Relaxed structures: Pnma MoO3(100) on Cmcm Gd3NbO7(100)

6 cells of MoO3(100) on 1 of Gd3NbO7(100), with [001] along [001]; the film is strained by −3.7% and −4.7% in the plane and +5.5% along its normal. The learned potential PET-MAD placed the film on the substrate, for up to three pairs of terminations. DFT then relaxed up to 6 Å on each side of the interface, with the rest of the substrate held and the rest of the film rigid, and the same atoms of each slab alone.

The strained slab of Pnma MoO3(100) alone (36 Mo and 108 O atoms), relaxed in r2SCAN+rVV10:
144
Lattice="7.5122 0 0 0 10.5427 0 0 0 34.56" pbc="T T F"
O 4.501 1.742 6.831
O 1.31 1.751 6.8
O 1.003 5.259 6.819
O 4.765 5.279 6.819
O 0.742 8.795 6.83
O 5.07 8.787 6.799
Mo 0.947 1.742 8.425
O 6.7 1.663 8.422
Mo 4.703 8.796 8.425
O 2.944 8.876 8.418
Mo 4.634 1.759 8.49
Mo 0.914 5.284 8.482
Mo 4.671 5.255 8.481
Mo 0.878 8.78 8.49
O 2.937 5.102 8.775
O 6.693 5.439 8.778
O 2.942 1.836 8.984
O 6.698 8.705 8.984
O 1.014 3.501 9.113
O 5.086 3.503 9.087
O 1.329 7.037 9.087
O 4.77 7.039 9.113
O 1.182 10.541 9.13
O 4.934 10.541 9.13
O 4.959 1.753 11.03
O 1.082 5.264 11.024
O 4.84 5.273 11.024
O 1.205 8.784 11.03
O 0.96 1.757 11.061
O 4.715 8.78 11.062
O 3.076 0.123 11.392
O 3.073 3.454 11.369
O 6.834 3.584 11.423
O 3.078 6.961 11.422
O 6.83 7.08 11.369
O 6.832 10.416 11.392
Mo 1.343 0.011 11.684
Mo 1.334 3.503 11.683
Mo 5.103 3.518 11.687
Mo 1.346 7.018 11.687
Mo 5.09 7.033 11.683
Mo 5.099 10.525 11.684
O 1.241 3.508 13.352
O 4.997 3.508 13.352
O 1.241 7.023 13.352
O 4.997 7.023 13.352
O 1.241 10.537 13.352
O 4.997 10.537 13.352
O 3.128 1.771 14.025
O 6.884 1.771 14.025
O 3.128 5.285 14.025
O 6.884 5.285 14.025
O 3.128 8.8 14.025
O 6.884 8.8 14.025
Mo 3.204 1.787 15.697
Mo 6.961 1.787 15.697
Mo 3.204 5.302 15.697
Mo 6.961 5.302 15.697
Mo 3.204 8.816 15.697
Mo 6.961 8.816 15.697
O 1.183 1.853 15.985
O 4.939 1.853 15.985
O 1.183 5.367 15.985
O 4.939 5.367 15.985
O 1.183 8.882 15.985
O 4.939 8.882 15.985
O 2.943 0.047 16.334
O 6.699 0.047 16.334
O 2.943 3.561 16.334
O 6.699 3.561 16.334
O 2.943 7.075 16.334
O 6.699 7.075 16.334
O 3.013 1.81 18.222
O 6.769 1.81 18.222
O 3.013 5.324 18.222
O 6.769 5.324 18.222
O 3.013 8.838 18.222
O 6.769 8.838 18.222
O 1.017 0.019 18.572
O 4.773 0.019 18.572
O 1.017 3.533 18.572
O 4.773 3.533 18.572
O 1.017 7.048 18.572
O 4.773 7.048 18.572
Mo 2.75 0.062 18.862
Mo 6.506 0.062 18.862
Mo 2.75 3.576 18.862
Mo 6.506 3.576 18.862
Mo 2.75 7.091 18.862
Mo 6.506 7.091 18.862
O 2.83 0.069 20.532
O 6.586 0.069 20.532
O 2.83 3.583 20.532
O 6.586 3.583 20.532
O 2.83 7.097 20.532
O 6.586 7.097 20.532
O 0.95 1.834 21.207
O 4.706 1.834 21.207
O 0.95 5.349 21.207
O 4.706 5.349 21.207
O 0.95 8.863 21.207
O 4.706 8.863 21.207
Mo 0.864 1.832 22.875
Mo 4.62 1.832 22.875
Mo 0.864 5.346 22.875
Mo 4.62 5.346 22.875
Mo 0.864 8.86 22.875
Mo 4.62 8.86 22.875
O 2.886 1.831 23.184
O 6.642 1.831 23.184
O 2.886 5.346 23.184
O 6.642 5.346 23.184
O 2.886 8.86 23.184
O 6.642 8.86 23.184
O 1.106 0.074 23.525
O 4.862 0.074 23.525
O 1.106 3.589 23.525
O 4.862 3.589 23.525
O 1.106 7.103 23.525
O 4.862 7.103 23.525
O 1.032 1.83 25.531
O 4.788 1.83 25.531
O 1.032 5.345 25.531
O 4.788 5.345 25.531
O 1.032 8.859 25.531
O 4.788 8.859 25.531
O 3.008 0.074 25.881
O 6.764 0.074 25.881
O 3.008 3.588 25.881
O 6.764 3.588 25.881
O 3.008 7.102 25.881
O 6.764 7.102 25.881
Mo 1.266 0.07 26.183
Mo 5.022 0.07 26.183
Mo 1.266 3.584 26.183
Mo 5.022 3.584 26.183
Mo 1.266 7.099 26.183
Mo 5.022 7.099 26.183
O 1.181 0.071 27.846
O 4.937 0.071 27.846
O 1.181 3.585 27.846
O 4.937 3.585 27.846
O 1.181 7.099 27.846
O 4.937 7.099 27.846
